Relaxed structures from a DFT study of a free-standing 0.22 nm thick (110) film of Mo (Im-3m); 1 atomic layer

They can include metastable forms, forms that only their symmetry keeps from distorting, and reference structures, such as a clean host or a free molecule. Many lattices were held, and may come from another functional.

A film (1 Mo atom), relaxed in PBEsol:
1
Lattice="2.7315 0 0 -0.9105 2.5753 0 0 0 15" pbc="T T F"
Mo 0 0 7.5

A film (1 Mo atom), relaxed in r2SCAN:
1
Lattice="2.7315 0 0 -0.9105 2.5753 0 0 0 15" pbc="T T F"
Mo 0 0 7.5

A film (1 Mo atom, net moment 0.7 μB), relaxed in r2SCAN:
1
Lattice="2.7315 0 0 -0.9105 2.5753 0 0 0 15" pbc="T T F"
Mo 0 0 7.5
